Relaxed point defects in Cd2Zn2TeSe3 (C2)

Each is one defect in a periodic cell, named by the atoms that it adds and removes. Nearby atoms may have rearranged, and its site needn't be the most stable one. Unless it was free, the lattice is the bulk crystal's, which may come from another functional.

Li in place of one Zn atom (Cd12LiSe18Te6Zn11, charge +1), loosely relaxed in r2SCAN+rVV10:
48
Lattice="3.9178 -9.0015 5.3744 3.9178 9.0015 5.3744 -5.3582 0 10.7582" pbc="T T T"
Se 1.206 1.329 3.241
Se 1.329 -4.462 3.931
Cd -0.703 -0.108 4.583
Te 3.84 -1.187 5.347
Te 4.247 -7.393 6.141
Cd 1.841 -2.96 6.111
Cd 1.887 3.327 6.54
Se -0.166 -1.383 6.837
Zn 4.568 6.019 7.44
Zn 4.568 0.152 7.471
Li 4.746 -5.284 7.884
Se 2.539 7.247 8.034
Se 2.478 -4.528 8.062
Se 2.539 1.38 8.084
Zn 0.532 -5.824 8.62
Zn 0.498 0.112 8.646
Zn 0.473 6.11 8.689
Se 5.31 -1.354 9.258
Se -1.323 1.582 9.31
Cd 3.25 -2.921 9.961
Cd 3.274 2.922 10.11
Cd -3.203 -0.08 10.183
Te 1.286 -7.247 10.694
Te 1.207 -1.254 10.754
Te 1.278 4.742 10.759
Cd -0.659 -3.2 11.4
Cd 5.855 -0.054 11.499
Cd -0.804 3.056 11.471
Se 3.625 -4.343 12.238
Se -2.707 -1.713 12.206
Se 3.861 1.538 12.253
Zn 1.925 0.158 12.828
Zn 1.89 -5.975 12.874
Zn 1.887 6.156 12.87
Se -0.131 1.364 13.38
Se -0.068 -4.658 13.547
Se -0.053 7.514 13.494
Zn -2.231 -5.609 13.663
Zn -2.075 -0.039 13.837
Zn -2.07 6.246 13.934
Se 2.589 -1.357 14.632
Se 2.513 4.517 14.599
Cd 0.587 -2.888 15.433
Cd 0.547 2.898 15.388
Te -1.493 4.693 16.025
Cd 3.191 0.01 16.818
Se 1.236 -4.254 17.548
Se 1.138 1.55 17.628

Li in place of one Zn atom (Cd24LiSe36Te12Zn23, charge -1), relaxed in r2SCAN+rVV10:
96
Lattice="1.2387 9.0015 10.7535 -1.2387 9.0015 -10.7535 -13.1939 6.001 0.0094" pbc="T T T"
Se -11.876 13.585 -9.252
Se -5.279 10.57 -9.246
Zn -4.6 12.171 -7.487
Zn -11.204 15.124 -7.434
Se -6.514 13.577 -6.854
Se -13.065 16.533 -6.833
Cd -1.835 8.992 -6.074
Cd -8.468 11.963 -6.064
Te -3.911 10.737 -5.388
Te -10.509 13.709 -5.348
Cd -5.953 8.996 -4.663
Cd -12.58 11.983 -4.652
Cd -5.976 15.003 -4.675
Cd -12.565 17.948 -4.691
Se -1.376 7.562 -3.873
Se -7.957 10.557 -3.864
Se -1.349 13.574 -3.904
Se -7.96 16.594 -3.884
Zn -3.249 6.108 -3.252
Zn -3.237 12.132 -3.287
Zn -9.838 15.132 -3.264
Zn -9.857 9.123 -3.238
Se -5.256 7.393 -2.685
Se -11.863 10.401 -2.676
Se -5.253 13.407 -2.697
Se -11.84 16.403 -2.665
Zn -0.661 3.07 -2.091
Zn -7.274 6.133 -2.095
Zn -0.655 9.114 -2.107
Zn -7.258 12.126 -2.104
Zn -0.667 15.127 -2.135
Zn -7.263 18.142 -2.105
Se -2.546 4.564 -1.495
Se -9.152 7.574 -1.47
Se -2.542 10.577 -1.509
Se -9.139 13.585 -1.495
Se -2.556 16.574 -1.5
Se -9.152 19.585 -1.485
Cd -4.522 2.99 -0.683
Cd -11.198 6.029 -0.689
Cd -4.529 8.993 -0.713
Cd -11.11 11.979 -0.682
Cd -4.537 14.992 -0.711
Cd -11.137 17.995 -0.69
Te -6.59 4.732 0.006
Te -0.002 7.712 -0.009
Te -13.181 7.787 0.045
Te -6.581 10.736 0.001
Te -6.595 16.735 -0.002
Te -13.193 19.744 0.002
Cd -2.064 5.975 0.73
Cd -8.669 9.025 0.728
Cd -2.047 11.988 0.691
Cd -8.649 14.99 0.706
Cd -2.006 18.031 0.676
Cd -8.662 21.01 0.713
Se -4.059 7.584 1.491
Se -10.605 10.618 1.488
Se -4.029 13.581 1.489
Se -10.644 16.566 1.503
Zn -5.948 6.136 2.121
Zn -5.92 12.14 2.103
Zn -12.532 15.099 2.107
Zn -5.922 18.133 2.105
Zn -12.526 21.146 2.114
Li -12.491 9.185 2.206
Se -1.386 4.395 2.673
Se -7.952 7.402 2.696
Se -1.342 10.398 2.674
Se -7.903 13.437 2.704
Se -1.343 16.418 2.681
Se -7.943 19.396 2.685
Zn -9.916 12.139 3.225
Zn -3.357 9.13 3.264
Zn -3.335 15.14 3.263
Zn -9.95 18.121 3.276
Se -5.241 10.585 3.884
Se -11.832 13.562 3.886
Se -5.226 16.585 3.886
Se -11.836 19.58 3.885
Cd -0.656 5.956 4.621
Cd -7.244 9.003 4.666
Cd -0.627 11.987 4.658
Cd -7.209 15.012 4.692
Te -2.678 7.734 5.37
Te -9.293 10.745 5.374
Te -2.678 13.737 5.371
Te -9.282 16.736 5.393
Cd -4.734 11.996 6.082
Cd -11.338 14.972 6.076
Se -0.13 10.569 6.844
Se -6.721 13.577 6.882
Zn -2.014 9.123 7.477
Zn -8.619 12.123 7.479
Se -4.015 10.415 8.071
Se -10.611 13.407 8.074
